Relaxed crystal structures

MnPtO4 (P21/c), relaxed in r2SCAN:
{"group": "P2_1/c", "cell": {"a": 5.288, "b": 4.556, "c": 5.302, "beta": 110.9}, "sites": [["Mn", "2a", 0, 0, 0], ["Pt", "2d", 0.5, 0, 0.5], ["O", "4e", 0.1305, 0.1832, 0.3416], ["O", "4e", 0.3502, 0.6559, 0.6244]]}
